Relaxed point defects in CuAsSe (Pbcn)

Each is one defect in a periodic cell, named by the atoms that it adds and removes. Nearby atoms may have rearranged, and its site needn't be the most stable one. Unless it was free, the lattice is the bulk crystal's, which may come from another functional.

Ag in place of one As atom (AgAs47Cu48Se48, charge -2), relaxed in r2SCAN:
144
Lattice="0 -13.5713 0 11.7849 -6.7857 0 0 0 19.2654" pbc="T T T"
Se 3.946 -15.73 0.324
As 5.686 -12.381 0.303
Se 1.961 -12.296 0.294
As 0.197 -8.987 0.319
Se 3.922 -8.913 0.281
As 5.702 -5.598 0.305
Se 1.958 -5.527 0.285
As 0.183 -2.193 0.349
Cu 7.899 -16.009 0.535
Cu 9.784 -12.616 0.561
Cu 7.883 -9.235 0.56
Cu 9.806 -5.81 0.563
Cu 3.918 -15.694 2.712
Cu 1.938 -12.304 2.68
Cu 3.902 -8.911 2.675
Cu 1.949 -5.526 2.678
As 11.583 -15.931 2.807
As 6.066 -12.546 2.8
As 11.586 -9.157 2.835
As 6.077 -5.758 2.808
Se 7.848 -15.977 2.931
Se 9.808 -12.584 2.946
Se 7.835 -9.196 2.944
Se 9.817 -5.797 2.955
Se 3.907 -13.425 3.481
As 5.692 -10.191 3.515
Se 1.935 -10.035 3.486
As 0.153 -6.778 3.536
Se 3.916 -6.647 3.479
As 5.714 -3.399 3.541
Se 1.946 -3.263 3.494
As 0.155 -13.569 3.551
Cu 9.797 -17.104 3.761
Cu 7.851 -13.726 3.751
Cu 9.789 -10.324 3.764
Cu 7.859 -6.942 3.752
Cu 3.91 -13.71 5.866
Cu 1.957 -10.29 5.879
Cu 3.905 -6.911 5.869
Cu 1.963 -3.518 5.884
As 6.057 -16.959 6.093
Se 9.802 -16.797 6.143
As 11.6 -13.539 6.084
Se 7.83 -13.42 6.14
As 6.041 -10.17 6.067
Se 9.794 -10.019 6.144
As 11.607 -6.764 6.098
Se 7.832 -6.618 6.138
Se 1.967 -12.555 6.659
Se 3.927 -9.174 6.68
Se 1.959 -5.773 6.682
Se 3.934 -2.395 6.675
As 5.688 -12.529 6.817
As 0.171 -9.096 6.801
As 5.69 -5.745 6.832
As 0.17 -2.34 6.818
Cu 9.807 -19.068 6.944
Cu 9.797 -12.286 6.945
Cu 7.816 -8.893 6.911
Cu 7.837 -15.684 6.958
Cu 1.98 -12.489 9.046
Cu 3.879 -9.178 9.067
Cu 1.979 -5.762 9.078
Cu 3.884 -2.377 9.066
Se 9.823 -19.059 9.336
As 11.559 -15.698 9.262
As 6.086 -12.342 9.314
Se 9.796 -12.261 9.343
Se 7.796 -8.895 9.29
As 11.536 -8.934 9.303
As 6.08 -5.549 9.335
Se 7.84 -15.665 9.354
Se 1.942 -1.191 9.836
Se 3.933 -11.42 9.92
As 0.195 -11.271 9.937
Se 1.954 -8.011 9.892
Se 3.916 -4.62 9.92
As 5.687 -14.751 9.981
As 5.677 -7.965 9.983
As 0.175 -4.547 9.969
Cu 7.903 -17.916 10.209
Cu 9.773 -14.499 10.203
Cu 7.876 -11.105 10.201
Cu 9.716 -7.742 10.174
Cu 2.319 -1.542 12.095
Cu 3.899 -11.407 12.316
Cu 1.981 -7.96 12.286
Cu 3.898 -4.584 12.326
As 11.741 -18.082 12.36
As 6.062 -14.587 12.488
As 11.529 -11.196 12.462
Se 9.701 -7.932 12.503
As 6.096 -7.764 12.48
Se 7.885 -17.934 12.59
Se 9.825 -14.602 12.588
Se 7.795 -11.236 12.571
Ag 0.213 -13.685 13.12
Se 3.889 -13.684 13.116
Se 1.999 -10.187 13.083
Se 3.932 -6.859 13.113
As 0.162 -6.773 13.145
As 5.714 -10.175 13.174
Se 1.914 -3.533 13.194
As 5.734 -3.398 13.194
Cu 9.953 -16.907 13.295
Cu 7.886 -13.471 13.4
Cu 9.718 -10.089 13.403
Cu 7.935 -6.631 13.388
Cu 3.905 -13.462 15.516
Cu 1.969 -10.085 15.489
Cu 3.924 -6.674 15.511
Cu 1.996 -3.255 15.588
Se 9.886 -17.151 15.727
As 6.094 -16.993 15.732
As 11.62 -13.601 15.699
As 6.085 -10.202 15.714
As 11.708 -6.855 15.681
Se 7.897 -13.744 15.79
Se 9.83 -10.304 15.795
Se 7.923 -6.953 15.782
Se 3.936 -11.192 16.3
Se 1.958 -7.806 16.305
Se 3.95 -4.418 16.321
Se 2.015 -14.606 16.435
As 5.717 -14.623 16.43
As 0.22 -11.312 16.427
As 5.743 -7.832 16.421
As 0.178 -4.442 16.449
Cu 9.856 -14.901 16.562
Cu 7.88 -11.471 16.569
Cu 9.914 -8.016 16.618
Cu 7.914 -4.68 16.56
Cu 3.889 -11.152 18.684
Cu 1.995 -7.769 18.684
Cu 3.895 -4.377 18.701
Cu 2.015 -14.571 18.796
As 11.595 -18.168 18.912
As 6.09 -14.786 18.931
As 11.588 -11.396 18.942
As 6.094 -8.004 18.921
Se 9.835 -14.856 18.963
Se 7.861 -11.468 18.97
Se 9.814 -8.074 19.012
Se 7.875 -4.678 18.965

Ag in place of one As atom (AgAs47Cu48Se48), loosely relaxed in r2SCAN:
144
Lattice="0 -13.5713 0 11.7849 -6.7857 0 0 0 19.2654" pbc="T T T"
Se 3.945 -15.676 0.289
As 5.746 -12.361 0.324
Se 3.939 -8.905 0.289
As 5.754 -5.56 0.309
Se 1.988 -5.46 0.299
As 0.213 -2.142 0.312
Se 2.023 -12.309 0.403
As 0.236 -8.961 0.405
Cu 7.933 -16.015 0.546
Cu 7.959 -9.169 0.529
Cu 9.944 -19.274 0.557
Cu 9.827 -12.61 0.572
Cu 3.935 -15.698 2.683
Cu 3.93 -8.908 2.685
Cu 1.962 -5.504 2.692
As 6.106 -12.543 2.823
Cu 1.995 -12.32 2.775
As 11.604 -9.134 2.81
As 6.095 -5.762 2.806
Se 7.869 -15.979 2.937
As 11.605 -15.913 2.861
Se 7.87 -9.186 2.927
Se 9.84 -5.799 2.949
Se 9.846 -12.586 2.96
Se 3.963 -13.448 3.511
As 5.729 -10.179 3.525
Se 1.967 -10.029 3.504
Se 3.924 -6.642 3.47
As 5.731 -3.403 3.521
Se 1.957 -3.24 3.491
As 0.172 -13.559 3.564
As 0.183 -6.771 3.585
Cu 7.889 -6.938 3.746
Cu 9.817 -17.112 3.768
Cu 7.892 -13.733 3.756
Cu 9.816 -10.317 3.751
Cu 3.912 -13.736 5.888
Cu 1.969 -10.345 5.884
Cu 3.895 -6.948 5.855
Cu 1.969 -3.563 5.879
As 6.058 -16.973 6.07
As 11.604 -13.574 6.117
Se 7.839 -13.439 6.148
As 6.059 -10.182 6.079
Se 9.803 -10.036 6.14
As 11.602 -6.802 6.11
Se 7.837 -6.658 6.138
Se 9.8 -16.835 6.159
Se 1.961 -12.598 6.694
Se 3.932 -9.204 6.674
Se 1.963 -5.811 6.701
Se 3.933 -2.426 6.674
As 5.697 -12.551 6.813
As 0.18 -9.164 6.815
As 5.687 -5.773 6.781
As 0.18 -2.379 6.814
Cu 9.802 -19.103 6.94
Cu 7.838 -15.705 6.945
Cu 9.802 -12.298 6.938
Cu 7.841 -8.917 6.954
Cu 1.981 -12.604 9.086
Cu 3.879 -9.223 9.055
Cu 1.992 -5.839 9.087
Cu 3.887 -2.441 9.055
Se 9.802 -19.097 9.333
As 11.579 -15.776 9.304
Se 7.835 -15.691 9.332
As 6.073 -12.372 9.316
Se 9.788 -12.274 9.329
As 11.592 -8.995 9.306
Se 7.828 -8.911 9.345
As 6.06 -5.595 9.28
Se 3.92 -11.459 9.926
Se 1.959 -8.081 9.931
Se 3.92 -4.677 9.924
Se 1.971 -1.284 9.911
As 5.681 -14.788 9.956
As 0.172 -11.392 9.983
As 5.673 -8.001 9.959
As 0.181 -4.612 9.957
Cu 7.865 -17.946 10.122
Cu 9.777 -14.52 10.123
Cu 7.867 -11.145 10.209
Cu 9.781 -7.765 10.158
Cu 3.906 -11.474 12.318
Cu 1.945 -8.099 12.327
Cu 3.903 -4.676 12.316
Cu 1.956 -1.277 12.297
Se 7.787 -17.997 12.493
As 11.527 -18.027 12.468
As 6.064 -14.614 12.454
Se 9.786 -14.539 12.503
As 11.584 -11.233 12.452
As 6.046 -7.818 12.471
Se 9.767 -7.816 12.542
Se 7.819 -11.173 12.59
Se 3.917 -13.737 13.127
Se 1.919 -10.366 13.13
Se 3.896 -6.935 13.141
Se 1.947 -3.535 13.119
As 5.688 -10.198 13.2
As 0.143 -6.817 13.172
As 5.7 -3.416 13.177
As 0.124 -0.076 13.167
Cu 9.71 -16.785 13.284
Cu 7.856 -13.432 13.397
Cu 9.792 -10.049 13.383
Cu 7.85 -6.648 13.398
Cu 2.222 -9.811 15.392
Cu 3.921 -13.446 15.518
Cu 3.894 -6.641 15.54
Cu 1.979 -3.245 15.491
Se 9.628 -16.941 15.612
As 11.687 -6.742 15.611
As 6.059 -16.987 15.727
As 11.569 -13.566 15.722
Se 7.864 -13.645 15.775
Se 9.84 -10.285 15.766
As 6.029 -10.191 15.753
Se 7.878 -6.935 15.776
Se 1.975 -14.579 16.313
Se 3.908 -4.369 16.325
As 5.737 -14.594 16.445
Se 3.902 -11.196 16.357
Ag 0.085 -11.11 16.399
Se 1.918 -7.74 16.398
As 0.185 -4.401 16.446
Cu 9.922 -8.003 16.525
As 5.715 -7.797 16.464
Cu 9.785 -14.818 16.591
Cu 7.885 -11.395 16.592
Cu 7.893 -4.662 16.552
Cu 2.03 -14.489 18.689
Cu 3.935 -4.343 18.707
Cu 3.91 -11.163 18.756
Cu 2.012 -7.716 18.787
As 11.746 -18.069 18.915
As 6.122 -14.779 18.939
As 11.608 -11.357 18.945
As 6.108 -7.978 18.944
Se 9.87 -7.984 18.946
Se 9.867 -14.852 18.983
Se 7.919 -11.432 18.981
Se 7.939 -4.672 18.955

Ag in place of one As atom (AgAs47Cu48Se48, charge -1, atomic moments summing to 0.8 μB), loosely relaxed in r2SCAN:
144
Lattice="0 -13.5713 0 11.7849 -6.7857 0 0 0 19.2654" pbc="T T T"
Se 3.951 -15.733 0.318
As 5.691 -12.381 0.305
Se 1.967 -12.298 0.293
As 0.201 -8.988 0.322
Se 3.925 -8.916 0.275
As 5.706 -5.6 0.306
Se 1.961 -5.526 0.282
As 0.187 -2.192 0.346
Cu 7.901 -16.016 0.536
Cu 9.785 -12.622 0.557
Cu 7.89 -9.237 0.556
Cu 9.803 -5.814 0.564
Cu 3.921 -15.693 2.705
Cu 1.942 -12.306 2.679
Cu 3.905 -8.911 2.67
Cu 1.954 -5.524 2.676
As 11.586 -15.936 2.81
As 6.068 -12.549 2.802
As 11.585 -9.164 2.833
As 6.078 -5.76 2.807
Se 7.851 -15.981 2.931
Se 9.812 -12.589 2.941
Se 7.839 -9.198 2.941
Se 9.818 -5.802 2.955
As 0.158 -13.572 3.544
Se 3.909 -13.428 3.48
As 5.695 -10.191 3.509
Se 1.941 -10.038 3.484
As 0.156 -6.779 3.531
Se 3.917 -6.65 3.477
As 5.714 -3.398 3.537
Se 1.95 -3.262 3.485
Cu 7.854 -13.73 3.749
Cu 7.86 -6.946 3.75
Cu 9.798 -17.11 3.76
Cu 9.788 -10.331 3.762
Cu 3.907 -13.709 5.865
Cu 1.96 -10.294 5.877
Cu 3.905 -6.913 5.866
Cu 1.97 -3.519 5.875
As 6.056 -16.956 6.088
Se 9.8 -16.794 6.143
As 11.598 -13.539 6.078
Se 7.833 -13.419 6.139
As 6.039 -10.17 6.058
Se 9.794 -10.018 6.14
As 11.604 -6.764 6.089
Se 7.836 -6.615 6.135
Se 1.962 -12.558 6.659
Se 3.927 -9.175 6.676
Se 1.957 -5.774 6.674
Se 3.933 -2.393 6.676
As 5.69 -12.53 6.811
As 0.172 -9.1 6.796
As 5.692 -5.743 6.821
As 0.174 -2.344 6.802
Cu 9.809 -19.062 6.938
Cu 9.799 -12.28 6.941
Cu 7.816 -8.891 6.897
Cu 7.836 -15.682 6.954
Cu 1.975 -12.491 9.045
Cu 3.877 -9.174 9.061
Cu 1.98 -5.76 9.062
Cu 3.868 -2.376 9.067
Se 9.812 -19.042 9.329
As 11.557 -15.69 9.261
As 6.075 -12.336 9.308
Se 9.793 -12.256 9.337
Se 7.791 -8.897 9.276
As 11.535 -8.936 9.282
As 6.075 -5.545 9.324
Se 7.831 -15.659 9.35
Se 1.929 -1.19 9.846
Se 3.923 -11.414 9.922
As 0.186 -11.272 9.936
Se 1.949 -8.01 9.889
Se 3.913 -4.621 9.919
As 5.677 -14.747 9.973
As 5.677 -7.962 9.974
As 0.173 -4.549 9.959
Cu 9.713 -7.729 10.132
Cu 7.892 -17.906 10.208
Cu 9.765 -14.488 10.189
Cu 7.869 -11.104 10.197
Cu 2.312 -1.528 12.106
Cu 3.895 -11.394 12.316
Cu 1.983 -7.964 12.275
Cu 3.908 -4.6 12.321
As 11.706 -18.02 12.361
As 6.049 -14.579 12.479
As 11.548 -11.191 12.454
Se 9.738 -7.918 12.462
As 6.102 -7.765 12.469
Se 7.877 -17.939 12.589
Se 9.82 -14.579 12.571
Se 7.807 -11.212 12.567
Se 3.885 -13.669 13.122
Ag 0.216 -13.628 13.128
Se 1.98 -10.197 13.093
Se 3.938 -6.875 13.112
As 5.716 -10.167 13.175
As 0.159 -6.777 13.155
Se 1.93 -3.539 13.191
As 5.732 -3.397 13.195
Cu 9.915 -16.859 13.308
Cu 7.873 -13.453 13.4
Cu 9.736 -10.071 13.396
Cu 7.955 -6.648 13.379
Cu 3.912 -13.455 15.521
Cu 1.964 -10.052 15.493
Cu 3.935 -6.661 15.507
Cu 1.996 -3.247 15.583
Se 9.883 -17.154 15.726
As 6.093 -16.989 15.733
As 11.617 -13.599 15.706
As 6.079 -10.201 15.714
As 11.729 -6.846 15.685
Se 7.902 -13.737 15.784
Se 9.834 -10.302 15.784
Se 7.926 -6.959 15.779
Se 3.928 -11.182 16.295
Se 1.965 -7.784 16.308
Se 3.95 -4.413 16.32
Se 2.026 -14.604 16.437
As 5.725 -14.616 16.433
As 0.222 -11.297 16.442
As 5.747 -7.828 16.423
As 0.179 -4.435 16.448
Cu 9.853 -14.905 16.563
Cu 7.881 -11.465 16.569
Cu 9.922 -8.013 16.611
Cu 7.911 -4.688 16.556
Cu 3.893 -11.153 18.682
Cu 1.999 -7.768 18.688
Cu 3.899 -4.38 18.7
Cu 2.02 -14.57 18.796
As 11.598 -18.172 18.921
As 6.094 -14.787 18.932
As 11.59 -11.396 18.943
As 6.098 -8.005 18.922
Se 9.837 -14.864 18.962
Se 7.866 -11.469 18.967
Se 9.818 -8.075 19.005
Se 7.877 -4.682 18.959

Ag in place of one As atom (AgAs47Cu48Se48), relaxed in HSE06:
144
Lattice="0 -13.5713 0 11.7849 -6.7857 0 0 0 19.2654" pbc="T T T"
Se 1.948 -12.269 0.239
Se 3.938 -8.868 0.242
Se 1.946 -5.47 0.236
Se 3.945 -15.66 0.251
As 5.699 -12.39 0.333
As 0.179 -8.982 0.331
As 5.686 -5.589 0.299
As 0.171 -2.203 0.325
Cu 7.879 -16.032 0.607
Cu 9.791 -12.623 0.611
Cu 7.864 -9.252 0.593
Cu 9.794 -5.834 0.608
Cu 3.926 -15.697 2.644
Cu 1.942 -12.32 2.626
Cu 3.925 -8.916 2.636
Cu 1.942 -5.527 2.624
As 11.599 -15.971 2.796
As 6.059 -12.581 2.811
As 11.597 -9.203 2.792
As 6.046 -5.782 2.767
Se 7.822 -16.059 3.005
Se 9.827 -12.658 3.004
Se 7.824 -9.311 2.982
Se 9.844 -5.88 3
Se 1.93 -10.04 3.441
Se 3.926 -6.64 3.437
Se 1.931 -3.253 3.447
As 0.162 -13.647 3.526
Se 3.925 -13.426 3.455
As 0.149 -6.832 3.535
As 5.705 -10.248 3.553
As 5.709 -3.454 3.55
Cu 7.821 -7.031 3.673
Cu 9.816 -17.181 3.8
Cu 7.839 -13.795 3.809
Cu 9.817 -10.394 3.818
Cu 3.866 -13.733 5.841
Cu 1.923 -10.305 5.826
Cu 3.876 -6.969 5.817
Cu 1.947 -3.568 5.827
As 11.572 -13.593 6.037
As 11.566 -6.832 6.032
Se 7.713 -6.677 6.043
As 6.025 -17.009 6.077
As 6.025 -10.223 6.08
Se 9.806 -16.764 6.163
Se 7.794 -13.403 6.19
Se 9.817 -9.997 6.191
Se 1.867 -12.592 6.627
Se 3.93 -9.238 6.644
Se 1.885 -5.847 6.629
Se 3.93 -2.447 6.64
Cu 9.707 -19.094 6.761
As 5.674 -12.561 6.848
As 0.14 -9.122 6.846
As 5.667 -5.78 6.828
As 0.164 -2.362 6.84
Cu 7.814 -15.685 6.991
Cu 9.795 -12.264 6.978
Cu 7.81 -8.885 6.996
Cu 2.338 -12.937 8.893
Cu 3.865 -9.193 9.036
Cu 1.982 -5.798 9.011
Cu 3.871 -2.415 9.037
Se 9.702 -5.615 9.11
As 11.606 -15.77 9.261
As 6.044 -12.372 9.324
As 11.554 -8.96 9.313
As 6.088 -5.57 9.302
Se 7.843 -15.659 9.382
Se 9.834 -12.291 9.369
Se 7.824 -8.905 9.382
Ag 0.121 -11.471 9.887
Se 3.909 -11.466 9.897
Se 1.898 -8.043 9.879
Se 3.938 -4.687 9.864
As 5.711 -14.782 9.983
As 5.711 -7.98 9.97
As 0.16 -4.589 9.979
Se 1.904 -1.357 10.019
Cu 7.982 -17.939 10.201
Cu 9.82 -14.516 10.244
Cu 7.871 -11.154 10.252
Cu 9.748 -7.678 10.252
Cu 3.95 -11.413 12.305
Cu 1.987 -8.085 12.26
Cu 4.005 -4.663 12.255
As 11.772 -18.009 12.402
As 6.103 -14.568 12.443
As 6.112 -7.778 12.435
As 11.613 -11.187 12.452
Cu 1.969 -1.315 12.459
Se 7.922 -17.872 12.606
Se 9.871 -14.54 12.642
Se 7.886 -11.095 12.643
Se 9.907 -7.659 12.628
Se 3.985 -13.708 13.078
Se 3.988 -6.936 13.071
Se 1.983 -3.623 13.1
Se 2.029 -10.292 13.192
As 5.778 -10.128 13.183
As 0.177 -6.748 13.187
As 5.806 -3.358 13.169
As 0.224 -13.481 13.264
Cu 9.994 -16.857 13.434
Cu 7.902 -13.378 13.438
Cu 9.851 -9.921 13.441
Cu 7.901 -6.562 13.435
Cu 3.948 -6.571 15.449
Cu 3.947 -13.362 15.458
Cu 1.98 -3.176 15.462
Cu 1.995 -9.955 15.553
As 6.091 -16.912 15.702
As 11.632 -13.515 15.708
As 6.083 -10.119 15.711
Se 9.862 -17.104 15.827
Se 7.862 -13.722 15.819
Se 9.86 -10.313 15.819
Se 7.86 -6.937 15.814
As 11.637 -6.738 15.752
Se 3.975 -4.302 16.243
Se 1.96 -14.488 16.278
Se 3.989 -11.107 16.283
Se 1.953 -7.669 16.278
As 5.73 -14.577 16.452
As 0.186 -11.173 16.482
As 5.726 -7.783 16.451
As 0.191 -4.383 16.458
Cu 9.853 -14.831 16.635
Cu 7.867 -11.448 16.616
Cu 9.84 -8.039 16.65
Cu 7.873 -4.662 16.621
Cu 3.896 -4.321 18.638
Cu 1.987 -14.527 18.663
Cu 3.909 -11.117 18.667
Cu 1.982 -7.727 18.663
As 11.604 -18.16 18.94
As 6.082 -14.769 18.932
As 11.599 -11.378 18.927
As 6.075 -7.973 18.927
Se 9.836 -14.874 19.031
Se 7.835 -11.497 19.013
Se 9.825 -8.095 19.041
Se 7.836 -4.705 19.016

Ag in place of one As atom (AgAs47Cu48Se48, charge -1, atomic moments summing to 0.7 μB), relaxed in HSE06:
144
Lattice="0 -13.5713 0 11.7849 -6.7857 0 0 0 19.2654" pbc="T T T"
Se 1.947 -12.269 0.243
Se 3.938 -8.86 0.244
Se 1.944 -5.465 0.238
Se 3.947 -15.658 0.256
As 5.695 -12.386 0.333
As 0.176 -8.975 0.332
As 5.684 -5.588 0.304
As 0.166 -2.201 0.33
Cu 7.877 -16.027 0.606
Cu 9.79 -12.614 0.603
Cu 7.86 -9.25 0.597
Cu 9.794 -5.827 0.61
Cu 3.926 -15.691 2.65
Cu 1.934 -12.321 2.632
Cu 3.927 -8.905 2.639
Cu 1.938 -5.515 2.628
As 11.6 -15.957 2.796
As 6.063 -12.571 2.811
As 11.594 -9.191 2.798
As 6.049 -5.775 2.775
Se 7.815 -16.047 3.001
Se 9.823 -12.645 2.991
Se 7.822 -9.298 2.985
Se 9.837 -5.865 3.001
Se 1.931 -10.035 3.431
Se 3.926 -6.628 3.437
As 0.15 -13.638 3.54
Se 3.93 -13.416 3.453
As 0.144 -6.817 3.533
Se 1.929 -3.242 3.453
As 5.705 -10.24 3.557
As 5.707 -3.448 3.56
Cu 7.822 -7.019 3.695
Cu 9.815 -17.16 3.799
Cu 7.841 -13.782 3.812
Cu 9.816 -10.385 3.824
Cu 3.879 -13.728 5.84
Cu 1.927 -10.28 5.821
Cu 3.883 -6.969 5.82
Cu 1.943 -3.562 5.837
As 11.574 -13.577 6.032
As 6.03 -17.003 6.089
As 6.036 -10.219 6.083
As 11.563 -6.822 6.052
Se 7.72 -6.66 6.061
Se 9.818 -16.763 6.158
Se 7.801 -13.404 6.192
Se 9.82 -9.984 6.195
Se 1.875 -12.576 6.595
Se 3.944 -9.236 6.642
Se 1.899 -5.839 6.618
Se 3.932 -2.438 6.638
Cu 9.719 -19.084 6.805
As 5.685 -12.556 6.849
As 0.15 -9.092 6.824
As 5.668 -5.774 6.836
As 0.167 -2.35 6.851
Cu 7.826 -15.689 7
Cu 9.798 -12.26 6.987
Cu 7.814 -8.876 7.004
Cu 2.356 -12.956 8.843
Cu 3.866 -9.203 9.038
Cu 1.98 -5.799 9.012
Cu 3.862 -2.397 9.04
As 11.633 -15.815 9.232
Se 9.684 -5.621 9.151
As 6.055 -12.373 9.327
As 11.547 -8.967 9.328
As 6.085 -5.564 9.312
Se 7.849 -15.657 9.39
Se 9.829 -12.289 9.383
Se 7.809 -8.915 9.39
Ag 0.159 -11.504 9.874
Se 3.913 -11.481 9.881
Se 1.917 -8.04 9.863
Se 3.935 -4.673 9.857
As 5.715 -14.778 9.977
As 5.703 -7.979 9.968
As 0.165 -4.585 9.964
Se 1.897 -1.339 10.024
Cu 7.966 -17.932 10.217
Cu 9.865 -14.544 10.218
Cu 7.876 -11.156 10.255
Cu 9.742 -7.697 10.251
Cu 1.985 -8.11 12.249
Cu 3.999 -4.676 12.249
Cu 3.944 -11.415 12.289
As 11.754 -18.052 12.393
As 6.101 -14.578 12.44
As 11.614 -11.2 12.441
As 6.11 -7.783 12.433
Cu 1.961 -1.314 12.474
Se 7.913 -17.872 12.621
Se 9.884 -14.564 12.627
Se 7.879 -11.111 12.65
Se 9.893 -7.682 12.642
Se 3.986 -13.711 13.077
Se 3.983 -6.95 13.067
Se 1.982 -3.63 13.098
Se 2.016 -10.315 13.185
As 5.772 -10.136 13.174
As 0.185 -6.762 13.166
As 5.794 -3.364 13.167
As 0.207 -13.494 13.285
Cu 9.999 -16.874 13.434
Cu 7.916 -13.404 13.427
Cu 9.854 -9.944 13.434
Cu 7.898 -6.568 13.431
Cu 3.941 -6.578 15.444
Cu 3.94 -13.364 15.456
Cu 1.988 -9.971 15.535
Cu 1.979 -3.181 15.457
As 6.088 -16.914 15.698
As 11.634 -13.517 15.693
As 6.08 -10.122 15.704
Se 9.859 -17.106 15.832
Se 7.859 -13.729 15.814
Se 9.858 -10.316 15.819
Se 7.855 -6.941 15.815
As 11.634 -6.744 15.77
Se 3.975 -4.307 16.246
Se 1.96 -14.496 16.29
Se 3.988 -11.109 16.288
Se 1.948 -7.682 16.275
As 5.723 -14.579 16.448
As 5.72 -7.786 16.448
As 0.184 -11.176 16.488
As 0.19 -4.388 16.451
Cu 9.856 -14.83 16.628
Cu 7.864 -11.452 16.608
Cu 7.871 -4.664 16.619
Cu 9.836 -8.044 16.653
Cu 3.897 -4.318 18.639
Cu 1.984 -14.53 18.67
Cu 3.907 -11.111 18.67
Cu 1.979 -7.722 18.661
As 11.604 -18.154 18.946
As 6.082 -14.764 18.929
As 11.599 -11.374 18.92
As 6.075 -7.971 18.924
Se 9.833 -14.869 19.025
Se 7.83 -11.492 19.006
Se 9.82 -8.091 19.045
Se 7.832 -4.702 19.016

Ag in place of one As atom (AgAs47Cu48Se48, charge -2), relaxed in HSE06:
144
Lattice="0 -13.5713 0 11.7849 -6.7857 0 0 0 19.2654" pbc="T T T"
Se 1.944 -12.268 0.244
Se 3.934 -8.865 0.244
Se 1.943 -5.463 0.239
Se 3.949 -15.663 0.262
As 5.701 -12.38 0.33
As 0.175 -8.977 0.339
As 5.694 -5.588 0.309
As 0.169 -2.199 0.335
Cu 7.874 -16.022 0.607
Cu 9.787 -12.612 0.596
Cu 7.858 -9.248 0.6
Cu 9.793 -5.825 0.617
Cu 1.925 -12.321 2.635
Cu 3.931 -8.896 2.641
Cu 1.936 -5.505 2.633
Cu 3.928 -15.687 2.657
As 11.592 -15.945 2.806
As 6.06 -12.566 2.807
As 11.585 -9.183 2.803
As 6.048 -5.772 2.786
Se 7.81 -16.036 3.001
Se 9.819 -12.635 2.982
Se 7.815 -9.279 2.988
Se 9.834 -5.853 3.008
Se 1.932 -10.025 3.412
Se 3.923 -6.619 3.447
Se 3.929 -13.409 3.452
As 0.142 -6.803 3.54
Se 1.924 -3.226 3.455
As 0.142 -13.633 3.556
As 5.705 -10.235 3.557
As 5.71 -3.444 3.569
Cu 7.822 -7.003 3.726
Cu 9.811 -17.144 3.819
Cu 7.841 -13.768 3.814
Cu 9.807 -10.376 3.828
Cu 3.887 -13.723 5.841
Cu 1.936 -10.264 5.805
Cu 3.885 -6.963 5.833
Cu 1.937 -3.546 5.843
As 11.574 -13.571 6.035
As 6.034 -17 6.097
As 6.045 -10.219 6.082
As 11.55 -6.807 6.076
Se 7.741 -6.635 6.086
Se 9.845 -16.766 6.18
Se 7.815 -13.404 6.193
Se 9.818 -9.972 6.197
Se 1.874 -12.566 6.557
Se 3.954 -9.234 6.642
Se 1.9 -5.822 6.606
Se 3.938 -2.429 6.636
As 5.697 -12.556 6.849
As 0.18 -9.074 6.82
As 5.674 -5.768 6.848
Cu 9.731 -19.074 6.907
As 0.162 -2.339 6.861
Cu 7.841 -15.696 7.006
Cu 9.806 -12.257 6.998
Cu 7.812 -8.865 7
Cu 2.345 -12.93 8.806
Cu 3.871 -9.202 9.045
Cu 1.978 -5.771 9.008
Cu 3.857 -2.383 9.046
As 11.707 -15.875 9.228
Se 9.614 -5.666 9.234
As 6.054 -12.373 9.33
As 11.535 -8.962 9.337
As 6.094 -5.545 9.324
Se 7.87 -15.638 9.397
Se 9.823 -12.289 9.4
Se 7.784 -8.959 9.383
Ag 0.152 -11.548 9.848
Se 1.965 -7.987 9.848
Se 3.911 -11.48 9.874
Se 3.937 -4.654 9.855
As 0.164 -4.572 9.94
As 5.721 -14.777 9.967
As 5.703 -7.972 9.96
Se 1.889 -1.307 10.006
Cu 7.939 -17.894 10.246
Cu 9.948 -14.587 10.159
Cu 7.874 -11.176 10.264
Cu 9.709 -7.764 10.258
Cu 1.99 -8.125 12.234
Cu 3.99 -4.68 12.249
Cu 3.941 -11.418 12.28
As 11.722 -18.082 12.377
As 6.098 -14.581 12.434
As 11.621 -11.208 12.422
As 6.11 -7.787 12.43
Cu 1.954 -1.305 12.441
Se 7.898 -17.871 12.642
Se 9.897 -14.572 12.597
Se 7.869 -11.126 12.659
Se 9.887 -7.708 12.657
Se 3.983 -13.715 13.075
Se 3.98 -6.959 13.069
As 0.193 -6.772 13.138
Se 1.98 -3.62 13.091
Se 1.995 -10.337 13.17
As 5.765 -10.139 13.172
As 5.781 -3.361 13.171
As 0.195 -13.503 13.285
Cu 9.992 -16.872 13.427
Cu 7.929 -13.428 13.41
Cu 9.859 -9.973 13.429
Cu 7.9 -6.576 13.427
Cu 3.941 -6.589 15.445
Cu 3.936 -13.374 15.454
Cu 1.988 -9.983 15.514
Cu 1.979 -3.193 15.452
As 6.081 -16.914 15.698
As 11.631 -13.52 15.672
As 6.075 -10.125 15.7
Se 9.862 -17.115 15.83
Se 7.86 -13.741 15.803
Se 9.856 -10.324 15.819
Se 7.855 -6.945 15.815
As 11.628 -6.755 15.775
Se 1.959 -14.507 16.294
Se 3.988 -11.116 16.284
Se 1.943 -7.692 16.27
Se 3.974 -4.317 16.251
As 5.725 -14.58 16.448
As 5.722 -7.79 16.449
As 0.19 -4.398 16.447
As 0.19 -11.184 16.481
Cu 9.86 -14.834 16.62
Cu 7.86 -11.463 16.593
Cu 7.867 -4.664 16.613
Cu 9.833 -8.053 16.657
Cu 3.901 -4.324 18.642
Cu 1.987 -14.533 18.674
Cu 3.906 -11.114 18.668
Cu 1.975 -7.723 18.658
As 11.599 -18.153 18.943
As 6.078 -14.761 18.929
As 11.596 -11.372 18.918
As 6.07 -7.973 18.925
Se 9.833 -14.871 19.017
Se 7.831 -11.485 18.992
Se 7.835 -4.695 19.01
Se 9.819 -8.091 19.052
